Relaxed structures from a DFT study of these cases:
- H2 adsorbed on a full inhibitor layer of bis(dimethylamino)dimethylsilane (bound by SiMe2(NMe2)2 + H* → SiC4H12N* + C2H7N; 2.0 per nm²) on β-Si3N4(0001) with 6.0 OH and 6.0 NH per nm²
- the reaction C4H12NSi* + H2 → C4H13NSi + H* at a full inhibitor layer of bis(dimethylamino)dimethylsilane (bound by SiMe2(NMe2)2 + H* → SiC4H12N* + C2H7N; 2.0 per nm²) on β-Si3N4(0001) with 6.0 OH and 6.0 NH per nm²

They can include metastable forms and reference structures, such as a clean host or a free molecule. Learned potentials proposed many of the starting structures, and made any amorphous part.

A slab (C12H71N63O9Si48), relaxed in r2SCAN+rVV10 with the first 60 atoms held:
203
Lattice="13.1581 0 0 -6.5791 11.3953 0 0 0 27.5" pbc="T T F"
H 10.907 0.976 6
H 6.859 1.361 6
H 1.971 1.461 6
H 4.328 4.775 6
H 0.28 5.159 6
H 8.55 5.26 6
H -2.251 8.573 6
H 6.859 8.958 6
H 1.971 9.058 6
H 4.546 1.866 6.36
H -0.657 2.727 6.36
H 9.269 3.005 6.359
H -2.033 5.664 6.36
H 5.922 6.525 6.36
H 2.689 6.803 6.359
H 4.546 9.463 6.36
H -0.657 10.323 6.36
H -3.89 10.602 6.359
N 8.772 0 7.197
Si 10.487 0.212 7.197
Si 7.731 1.379 7.197
Si 1.52 2.207 7.197
N -0.203 2.392 7.197
N 4.609 2.426 7.197
N 8.752 2.779 7.197
N 2.193 3.798 7.197
Si 3.908 4.011 7.197
Si 1.152 5.177 7.197
Si 8.099 6.006 7.197
N -1.97 6.225 7.197
N 6.376 6.191 7.197
N 2.173 6.577 7.197
N -4.386 7.597 7.197
Si -2.672 7.809 7.197
Si 7.731 8.975 7.197
Si 1.52 9.804 7.197
N -0.203 9.989 7.197
N 4.609 10.023 7.197
N -4.406 10.375 7.197
N 4.386 0 8.649
N 10.985 1.02 8.649
N 1.97 1.372 8.649
N 6.783 1.406 8.649
Si 5.059 1.591 8.649
Si -1.152 2.42 8.649
Si 9.251 3.586 8.649
N -2.193 3.799 8.649
N 4.406 4.818 8.649
N 0.203 5.205 8.649
N 8.549 5.171 8.649
Si -1.52 5.389 8.649
Si 5.427 6.218 8.649
Si 2.672 7.384 8.649
N 4.386 7.597 8.649
N -2.173 8.617 8.649
N 1.97 8.969 8.649
N 6.782 9.003 8.649
Si 5.059 9.188 8.649
Si -1.152 10.017 8.649
Si -3.908 11.183 8.649
N 8.771 0 10.119
Si 10.49 0.201 10.101
Si 7.738 1.389 10.102
Si 1.506 2.21 10.092
N -0.22 2.394 10.096
N 4.622 2.414 10.102
N 8.765 2.789 10.098
N 2.191 3.798 10.119
Si 3.911 3.999 10.1
Si 1.159 5.188 10.102
Si 8.085 6.008 10.093
N -1.958 6.212 10.103
N 6.359 6.192 10.096
N 2.185 6.588 10.098
N 8.77 7.597 10.119
Si -2.668 7.798 10.1
Si 7.738 8.986 10.102
Si 1.506 9.806 10.093
N -0.219 9.991 10.096
N 4.622 10.011 10.103
N -4.394 10.386 10.098
N 1.966 1.38 11.533
N 8.545 5.178 11.533
N 1.966 8.977 11.534
N 10.973 1.012 11.553
N 6.803 1.425 11.559
Si 5.083 1.591 11.569
Si -1.159 2.407 11.56
Si 9.25 3.604 11.555
N 4.394 4.811 11.552
N 0.224 5.224 11.559
Si -1.496 5.389 11.569
Si 5.42 6.206 11.56
Si 2.671 7.403 11.555
N -2.185 8.609 11.552
N 6.803 9.022 11.559
Si 5.083 9.188 11.569
Si -1.16 10.004 11.559
Si -3.908 11.202 11.554
N 4.388 0.002 11.665
N -2.191 3.8 11.666
N 4.388 7.599 11.666
N -0.133 2.417 12.915
N 6.445 6.216 12.914
N -0.134 10.015 12.915
Si 10.483 0.228 13.015
Si 7.719 1.352 13.033
Si 1.549 2.219 12.992
N 4.584 2.466 12.958
N 8.751 2.737 12.972
Si 3.904 4.027 13.014
Si 1.141 5.151 13.032
Si 8.127 6.018 12.992
N -1.996 6.264 12.959
N 2.172 6.535 12.971
Si -2.676 7.825 13.014
Si 7.72 8.949 13.032
Si 1.547 9.816 12.992
N 4.583 10.062 12.959
N -4.406 10.334 12.971
N 8.781 0 13.157
N 2.202 3.799 13.156
N -4.378 7.597 13.156
H 9.54 2.635 13.609
H 2.96 6.434 13.609
H -3.618 10.233 13.608
H 4.263 1.843 13.693
H -0.57 2.796 13.744
H -2.322 5.64 13.691
H 6.009 6.599 13.742
H 4.255 9.438 13.69
H -0.571 10.396 13.743
H 1.867 0.392 14.109
H 8.446 4.19 14.108
H 1.864 7.988 14.108
O 10.957 1.109 14.301
O 2.03 1.341 14.291
O 4.378 4.908 14.3
O 8.607 5.138 14.291
O -2.202 8.706 14.3
O 2.025 8.936 14.292
O 6.806 1.335 14.389
O 0.227 5.135 14.388
O 6.808 8.933 14.388
H 6.271 2.12 14.6
H -0.312 5.918 14.591
H 6.266 9.715 14.59
Si 11.311 1.006 15.907
H 0.461 1.939 15.914
H 3.38 2.373 15.883
Si 4.735 4.806 15.906
H 7.034 5.755 15.9
H -3.204 6.176 15.889
Si -1.851 8.603 15.906
H 0.447 9.56 15.913
H 3.361 9.985 15.881
H -0.774 10.823 15.948
H -0.746 3.216 15.956
H 5.819 7.024 15.955
H -1.943 4.994 16.229
H 4.612 8.793 16.22
H 4.634 1.196 16.264
C -0.508 2.218 16.332
N 5.29 3.198 16.268
C 6.067 6.026 16.327
N -1.294 6.999 16.273
C -0.525 9.83 16.33
N 5.276 10.793 16.273
H 8.895 0.813 16.422
H 2.321 4.597 16.427
H -4.27 8.397 16.41
C 4.257 2.196 16.506
C -2.32 5.988 16.499
C 4.242 9.788 16.492
H 9.458 2.47 16.595
H 2.876 6.257 16.602
H -3.713 10.053 16.605
C 9.725 1.426 16.785
C 3.148 5.213 16.789
C -3.443 9.007 16.783
H 7.236 3.689 16.905
H 0.654 7.492 16.904
H -5.936 11.273 16.917
H 6.829 1.977 16.997
H 0.253 5.778 16.984
H 6.808 9.561 17.001
C 6.437 2.987 17.142
C -0.142 6.785 17.139
C 6.42 10.573 17.149
H -0.403 2.299 17.418
H 6.18 6.105 17.412
H -0.422 9.918 17.415
H 3.925 9.745 17.545
H 3.931 2.181 17.557
H -2.635 5.946 17.553
H 9.802 1.296 17.868
H 3.229 5.083 17.871
H -3.37 8.862 17.865
H 6.18 3.098 18.207
H -0.393 6.888 18.206
H 6.162 10.682 18.214
H -4.007 11.373 19.009
H 2.208 0.465 19.434

A slab (C12H71N63O9Si48), relaxed in r2SCAN+rVV10 with the first 60 atoms held:
203
Lattice="13.1581 0 0 -6.5791 11.3953 0 0 0 27.5" pbc="T T F"
H 10.907 0.976 6
H 6.859 1.361 6
H 1.971 1.461 6
H 4.328 4.775 6
H 0.28 5.159 6
H 8.55 5.26 6
H -2.251 8.573 6
H 6.859 8.958 6
H 1.971 9.058 6
H 4.546 1.866 6.36
H -0.657 2.727 6.36
H 9.269 3.005 6.359
H -2.033 5.664 6.36
H 5.922 6.525 6.36
H 2.689 6.803 6.359
H 4.546 9.463 6.36
H -0.657 10.323 6.36
H -3.89 10.602 6.359
N 8.772 0 7.197
Si 10.487 0.212 7.197
Si 7.731 1.379 7.197
Si 1.52 2.207 7.197
N -0.203 2.392 7.197
N 4.609 2.426 7.197
N 8.752 2.779 7.197
N 2.193 3.798 7.197
Si 3.908 4.011 7.197
Si 1.152 5.177 7.197
Si 8.099 6.006 7.197
N -1.97 6.225 7.197
N 6.376 6.191 7.197
N 2.173 6.577 7.197
N -4.386 7.597 7.197
Si -2.672 7.809 7.197
Si 7.731 8.975 7.197
Si 1.52 9.804 7.197
N -0.203 9.989 7.197
N 4.609 10.023 7.197
N -4.406 10.375 7.197
N 4.386 0 8.649
N 10.985 1.02 8.649
N 1.97 1.372 8.649
N 6.783 1.406 8.649
Si 5.059 1.591 8.649
Si -1.152 2.42 8.649
Si 9.251 3.586 8.649
N -2.193 3.799 8.649
N 4.406 4.818 8.649
N 0.203 5.205 8.649
N 8.549 5.171 8.649
Si -1.52 5.389 8.649
Si 5.427 6.218 8.649
Si 2.672 7.384 8.649
N 4.386 7.597 8.649
N -2.173 8.617 8.649
N 1.97 8.969 8.649
N 6.782 9.003 8.649
Si 5.059 9.188 8.649
Si -1.152 10.017 8.649
Si -3.908 11.183 8.649
N 8.771 0.003 10.121
Si 10.492 0.202 10.11
Si 7.739 1.392 10.096
Si 1.506 2.209 10.093
N -0.222 2.388 10.104
N 4.617 2.412 10.104
N 8.77 2.788 10.098
N 2.19 3.799 10.119
Si 3.911 3.998 10.102
Si 1.158 5.187 10.097
Si 8.089 6.006 10.095
N -1.961 6.209 10.106
N 6.363 6.187 10.096
N 2.185 6.584 10.09
N 8.771 7.597 10.121
Si -2.668 7.796 10.103
Si 7.74 8.987 10.098
Si 1.507 9.809 10.091
N -0.219 9.991 10.096
N 4.619 10.01 10.103
N -4.394 10.387 10.095
N 1.974 1.385 11.533
N 6.8 1.431 11.547
N 8.56 5.179 11.536
Si 2.675 7.399 11.542
N 1.975 8.976 11.526
N 6.8 9.023 11.549
N 10.983 0.993 11.579
Si 5.079 1.59 11.57
Si -1.155 2.395 11.577
Si 9.256 3.598 11.558
N 4.402 4.799 11.556
N 0.22 5.224 11.551
Si -1.5 5.385 11.573
Si 5.424 6.195 11.56
N -2.18 8.601 11.556
Si 5.081 9.174 11.56
Si -1.162 10 11.56
Si -3.91 11.2 11.554
N 4.387 0.001 11.667
N -2.185 3.793 11.672
N 4.391 7.589 11.652
N -0.135 2.376 12.942
N 6.448 6.197 12.914
N 2.187 6.525 12.944
N -0.136 9.995 12.911
Si 10.485 0.206 13.046
Si 7.73 1.331 13.009
Si 1.55 2.214 12.999
N 4.586 2.456 12.992
N 8.765 2.713 12.962
Si 3.905 4.036 13.03
Si 1.155 5.146 13.01
Si 8.126 6.01 13
N -1.99 6.255 12.992
Si -2.671 7.835 13.032
Si 7.727 8.935 13.016
Si 1.539 9.799 12.989
N 4.576 10.018 12.984
N -4.406 10.322 12.956
N 2.203 3.794 13.152
N -4.373 7.589 13.162
N 2.202 11.374 13.154
H 4.084 1.833 13.627
H 9.539 2.638 13.621
H -2.467 5.631 13.645
H 2.969 6.44 13.589
H 4.072 9.385 13.606
H -3.623 10.235 13.6
H -0.597 2.676 13.791
H 5.989 6.481 13.769
H -0.583 10.317 13.759
H 8.455 4.194 14.141
H 1.855 7.976 14.123
H 1.901 0.417 14.165
H 6.002 1.955 14.167
H -0.524 5.826 14.212
H 5.995 9.547 14.162
O 6.749 1.344 14.314
O 2.109 1.363 14.283
O 4.366 4.946 14.294
O 8.626 5.143 14.294
O 0.212 5.199 14.342
O -2.206 8.744 14.293
O 2.04 8.923 14.278
O 6.757 8.96 14.333
O 10.94 1.018 14.381
H -1.729 4.072 15.014
H 10.907 3.615 15.292
H 0.294 0.076 15.934
Si 11.107 0.743 16.02
Si 4.295 5.025 15.959
H 1.964 5.923 15.964
H 3.167 7.217 16.037
Si -2.177 8.859 15.956
H 0.297 9.206 16.011
H -4.591 9.517 16.019
H 4.479 9.647 15.956
H -0.57 10.735 15.977
H -3.525 10.924 16.046
H 8.39 1.288 16.104
H 6.79 5.111 16.082
H 6.084 6.717 16.093
H 2.847 10.284 16.128
H 0.192 1.816 16.156
H 4.786 1.577 16.354
C 2.927 6.21 16.393
C -0.588 9.72 16.391
C -3.65 9.902 16.419
C 3.886 10.439 16.423
C -0.256 0.866 16.451
H 5.988 2.862 16.519
H 8.456 3.008 16.5
C 5.952 5.696 16.469
H 9.59 5.685 16.567
H 8.8 7.249 16.616
H 2.429 2.101 16.656
N 3.991 3.507 16.678
N -2.258 7.336 16.721
C 8.792 2.008 16.817
H -1.039 5.605 16.758
N 10.236 1.94 16.882
C 5.022 2.511 16.883
H 1.912 3.774 16.853
C -3.519 6.681 17.018
H -0.182 7.13 16.986
C 2.687 3.055 17.124
C -1.108 6.601 17.212
H -0.091 0.727 17.523
H 2.805 6.275 17.478
H -0.489 9.813 17.476
H -3.75 9.968 17.505
H 3.956 10.294 17.505
H 6.037 5.736 17.558
H 10.461 3.864 17.7
H 8.331 1.805 17.795
H -1.272 2.834 17.828
H 5.133 2.262 17.948
C 10.797 2.834 17.871
H -3.664 6.576 18.104
H 2.665 2.92 18.215
H -1.163 6.465 18.302
H 10.493 2.555 18.89

A slab (C12H69N63O9Si48), relaxed in r2SCAN+rVV10 with the first 60 atoms held:
201
Lattice="13.1581 0 0 -6.5791 11.3953 0 0 0 27.5" pbc="T T F"
H 10.907 0.976 6
H 6.859 1.361 6
H 1.971 1.461 6
H 4.328 4.775 6
H 0.28 5.159 6
H 8.55 5.26 6
H -2.251 8.573 6
H 6.859 8.958 6
H 1.971 9.058 6
H 4.546 1.866 6.36
H -0.657 2.727 6.36
H 9.269 3.005 6.359
H -2.033 5.664 6.36
H 5.922 6.525 6.36
H 2.689 6.803 6.359
H 4.546 9.463 6.36
H -0.657 10.323 6.36
H -3.89 10.602 6.359
N 8.772 0 7.197
Si 10.487 0.212 7.197
Si 7.731 1.379 7.197
Si 1.52 2.207 7.197
N -0.203 2.392 7.197
N 4.609 2.426 7.197
N 8.752 2.779 7.197
N 2.193 3.798 7.197
Si 3.908 4.011 7.197
Si 1.152 5.177 7.197
Si 8.099 6.006 7.197
N -1.97 6.225 7.197
N 6.376 6.191 7.197
N 2.173 6.577 7.197
N -4.386 7.597 7.197
Si -2.672 7.809 7.197
Si 7.731 8.975 7.197
Si 1.52 9.804 7.197
N -0.203 9.989 7.197
N 4.609 10.023 7.197
N -4.406 10.375 7.197
N 4.386 0 8.649
N 10.985 1.02 8.649
N 1.97 1.372 8.649
N 6.783 1.406 8.649
Si 5.059 1.591 8.649
Si -1.152 2.42 8.649
Si 9.251 3.586 8.649
N -2.193 3.799 8.649
N 4.406 4.818 8.649
N 0.203 5.205 8.649
N 8.549 5.171 8.649
Si -1.52 5.389 8.649
Si 5.427 6.218 8.649
Si 2.672 7.384 8.649
N 4.386 7.597 8.649
N -2.173 8.617 8.649
N 1.97 8.969 8.649
N 6.782 9.003 8.649
Si 5.059 9.188 8.649
Si -1.152 10.017 8.649
Si -3.908 11.183 8.649
N 8.77 0 10.119
Si 10.49 0.201 10.1
Si 7.738 1.389 10.102
Si 1.507 2.21 10.092
N -0.219 2.394 10.096
N 4.621 2.414 10.103
N 8.765 2.789 10.098
N 2.191 3.798 10.12
Si 3.911 3.999 10.1
Si 1.159 5.188 10.102
Si 8.086 6.008 10.092
N -1.957 6.212 10.103
N 6.36 6.192 10.096
N 2.186 6.587 10.098
N 8.77 7.597 10.12
Si -2.668 7.798 10.1
Si 7.738 8.986 10.102
Si 1.506 9.806 10.092
N -0.22 9.991 10.096
N 4.622 10.011 10.103
N -4.394 10.386 10.098
N 1.966 1.38 11.534
N 8.546 5.178 11.533
N 1.966 8.977 11.533
N 10.973 1.012 11.553
N 6.803 1.426 11.558
Si 5.083 1.591 11.57
Si -1.159 2.407 11.56
Si 9.25 3.604 11.554
N 4.394 4.81 11.553
N 0.224 5.224 11.559
Si -1.496 5.389 11.57
Si 5.42 6.206 11.56
Si 2.671 7.403 11.554
N -2.185 8.609 11.553
N 6.803 9.022 11.559
Si 5.083 9.188 11.569
Si -1.159 10.004 11.56
Si -3.908 11.201 11.555
N 4.388 0.002 11.666
N -2.191 3.8 11.665
N 4.388 7.598 11.665
N -0.134 2.417 12.915
N 6.446 6.216 12.914
N -0.134 10.014 12.914
Si 10.483 0.228 13.014
Si 7.72 1.351 13.031
Si 1.547 2.219 12.992
N 4.583 2.465 12.961
N 8.752 2.736 12.97
Si 3.904 4.027 13.015
Si 1.141 5.151 13.032
Si 8.127 6.017 12.992
N -1.996 6.264 12.96
N 2.173 6.535 12.971
Si -2.675 7.825 13.015
Si 7.72 8.949 13.033
Si 1.548 9.816 12.992
N 4.583 10.062 12.959
N -4.406 10.333 12.971
N 8.781 -0.001 13.157
N 2.202 3.798 13.157
N -4.377 7.596 13.158
H 9.54 2.634 13.608
H 2.962 6.433 13.608
H -3.618 10.231 13.608
H 4.241 1.839 13.686
H -0.572 2.796 13.744
H -2.326 5.639 13.69
H 6.007 6.592 13.744
H 4.254 9.438 13.69
H -0.571 10.394 13.743
H 1.866 0.391 14.109
H 8.445 4.188 14.106
H 1.867 7.988 14.108
O 10.955 1.109 14.3
O 2.027 1.34 14.291
O 4.378 4.91 14.299
O 8.605 5.136 14.29
O -2.202 8.707 14.3
O 2.028 8.937 14.291
O 6.806 1.338 14.386
O 0.228 5.136 14.388
O 6.807 8.934 14.388
H 6.249 2.114 14.565
H -0.316 5.917 14.583
H 6.264 9.716 14.587
Si 11.303 1.009 15.909
H 0.445 1.961 15.908
H 3.341 2.404 15.901
Si 4.721 4.815 15.909
H 7.03 5.744 15.914
H -3.224 6.191 15.887
Si -1.855 8.612 15.909
H 0.45 9.546 15.909
H 3.367 9.976 15.883
H -0.774 3.227 15.955
H 5.826 7.025 15.959
H -0.756 10.824 15.956
H 4.591 1.21 16.235
H -1.97 5.004 16.235
H 4.623 8.795 16.244
C -0.525 2.231 16.331
N 5.256 3.209 16.29
C 6.061 6.025 16.333
N -1.313 7.006 16.285
C -0.517 9.825 16.331
N 5.275 10.799 16.278
H 8.89 0.789 16.426
H 2.301 4.633 16.408
H -4.271 8.415 16.426
C 4.223 2.205 16.51
C -2.345 5.999 16.502
C 4.245 9.791 16.502
H 9.428 2.456 16.579
H 2.866 6.29 16.569
H -3.718 10.078 16.567
C 9.711 1.418 16.781
C 3.129 5.247 16.771
C -3.445 9.039 16.777
H 7.21 3.682 16.916
H 0.631 7.491 16.931
H -5.937 11.287 16.915
H 6.798 1.97 16.982
H 0.226 5.777 17.001
H 6.82 9.572 16.984
C 6.41 2.979 17.148
C 6.425 10.579 17.145
C -0.167 6.785 17.157
H -0.415 2.315 17.416
H 6.167 6.103 17.419
H -0.407 9.906 17.416
H 3.908 2.162 17.564
H -2.667 5.959 17.554
H 3.92 9.759 17.554
H 9.79 1.302 17.865
H 3.198 5.129 17.856
H -3.367 8.932 17.862
H 6.164 3.073 18.218
H -0.427 6.883 18.223
H 6.171 10.675 18.212

A slab (C8H58N62O9Si47), relaxed in r2SCAN+rVV10 with the first 60 atoms held:
184
Lattice="13.1581 0 0 -6.5791 11.3953 0 0 0 27.5" pbc="T T F"
H 10.907 0.976 6
H 6.859 1.361 6
H 1.971 1.461 6
H 4.328 4.775 6
H 0.28 5.159 6
H 8.55 5.26 6
H -2.251 8.573 6
H 6.859 8.958 6
H 1.971 9.058 6
H 4.546 1.866 6.36
H -0.657 2.727 6.36
H 9.269 3.005 6.359
H -2.033 5.664 6.36
H 5.922 6.525 6.36
H 2.689 6.803 6.359
H 4.546 9.463 6.36
H -0.657 10.323 6.36
H -3.89 10.602 6.359
N 8.772 0 7.197
Si 10.487 0.212 7.197
Si 7.731 1.379 7.197
Si 1.52 2.207 7.197
N -0.203 2.392 7.197
N 4.609 2.426 7.197
N 8.752 2.779 7.197
N 2.193 3.798 7.197
Si 3.908 4.011 7.197
Si 1.152 5.177 7.197
Si 8.099 6.006 7.197
N -1.97 6.225 7.197
N 6.376 6.191 7.197
N 2.173 6.577 7.197
N -4.386 7.597 7.197
Si -2.672 7.809 7.197
Si 7.731 8.975 7.197
Si 1.52 9.804 7.197
N -0.203 9.989 7.197
N 4.609 10.023 7.197
N -4.406 10.375 7.197
N 4.386 0 8.649
N 10.985 1.02 8.649
N 1.97 1.372 8.649
N 6.783 1.406 8.649
Si 5.059 1.591 8.649
Si -1.152 2.42 8.649
Si 9.251 3.586 8.649
N -2.193 3.799 8.649
N 4.406 4.818 8.649
N 0.203 5.205 8.649
N 8.549 5.171 8.649
Si -1.52 5.389 8.649
Si 5.427 6.218 8.649
Si 2.672 7.384 8.649
N 4.386 7.597 8.649
N -2.173 8.617 8.649
N 1.97 8.969 8.649
N 6.782 9.003 8.649
Si 5.059 9.188 8.649
Si -1.152 10.017 8.649
Si -3.908 11.183 8.649
N 8.769 0.001 10.12
Si 10.489 0.203 10.101
Si 7.739 1.393 10.1
Si 1.507 2.212 10.094
N -0.219 2.393 10.097
N 4.617 2.409 10.101
N 8.766 2.792 10.099
N 2.195 3.8 10.118
Si 3.915 3.996 10.098
Si 1.161 5.188 10.102
Si 8.083 6.005 10.097
N -1.96 6.211 10.102
N 6.358 6.196 10.098
N 2.189 6.588 10.1
N 8.77 7.593 10.117
Si -2.67 7.796 10.098
Si 7.739 8.984 10.1
Si 1.506 9.806 10.094
N -0.221 9.989 10.096
N 4.619 10.012 10.099
N -4.397 10.387 10.099
N 1.968 1.387 11.538
N 4.42 4.794 11.55
N 8.516 5.169 11.549
N -2.194 8.611 11.548
N 1.963 8.976 11.536
N 10.973 1.01 11.555
N 6.8 1.435 11.553
Si 5.079 1.584 11.565
Si -1.159 2.406 11.563
Si 9.25 3.604 11.561
N 0.225 5.223 11.557
Si -1.494 5.389 11.569
Si 5.416 6.206 11.56
Si 2.669 7.402 11.56
N 6.801 9.018 11.556
Si 5.08 9.188 11.563
Si -1.163 10 11.558
Si -3.912 11.206 11.555
N -2.19 3.801 11.663
N 4.389 7.597 11.664
N -2.195 11.394 11.662
N -0.136 2.408 12.924
N -2.009 6.267 12.946
N -0.14 10.013 12.913
N 4.575 10.055 12.947
Si 10.481 0.22 13.015
Si 7.726 1.348 13.022
Si 1.546 2.226 13.001
N 4.574 2.445 12.975
N 8.76 2.73 12.968
Si 3.897 4.023 13.017
Si 1.14 5.157 13.035
Si 8.121 6.02 13.01
N 6.413 6.224 12.969
N 2.176 6.537 12.976
Si -2.688 7.823 13.008
Si 7.72 8.967 13.028
Si 1.541 9.814 12.996
N -4.412 10.348 12.977
N 8.765 7.603 13.138
N 2.203 3.804 13.15
N 2.199 11.392 13.159
H 4.1 1.822 13.629
H 9.537 2.644 13.62
H 2.961 6.424 13.618
H 6.105 6.943 13.622
H -3.623 10.24 13.612
H -2.272 5.65 13.708
H 4.277 9.434 13.693
H -0.57 10.416 13.735
H -0.573 2.792 13.751
H 1.885 0.421 14.15
H 1.864 7.995 14.135
H 6.027 1.989 14.223
H 8.436 4.223 14.196
H 5.284 5.215 14.203
O 10.96 1.07 14.315
O 2.063 1.369 14.303
O 6.765 1.366 14.342
O 4.372 4.893 14.317
O 8.605 5.174 14.324
O -2.221 8.702 14.296
O 2.012 8.948 14.304
O 0.208 5.129 14.369
O 6.793 8.904 14.369
H -0.257 5.942 14.649
H 6.279 9.683 14.662
H 0.35 9.837 15.846
Si 11.31 0.889 15.917
H 0.408 1.943 15.935
Si -1.806 8.584 15.888
H 3.506 9.748 15.853
H -0.877 3.137 16.005
H -2.899 5.993 15.969
H -1.031 10.921 16.017
N -1.064 7.033 16.186
H 4.832 8.648 16.241
N 5.374 10.685 16.204
C -0.628 9.95 16.315
H 8.914 0.517 16.448
C -0.572 2.153 16.368
H -1.508 4.99 16.396
H -4.17 8.095 16.46
C 4.397 9.628 16.469
C -1.984 5.959 16.564
H 0.877 7.724 16.633
H 9.373 2.193 16.702
H -3.769 9.788 16.726
C 9.711 1.16 16.828
H 0.638 5.985 16.828
C -3.395 8.767 16.837
H -5.852 11.261 16.826
C 0.171 6.965 16.968
H 6.951 9.538 16.97
C 6.531 10.54 17.085
H -0.476 9.985 17.398
H -0.456 2.229 17.452
H 4.081 9.615 17.522
H -2.268 6.01 17.626
H 9.816 0.977 17.9
H -3.264 8.578 17.906
H -0.007 7.103 18.044
H 6.272 10.674 18.146
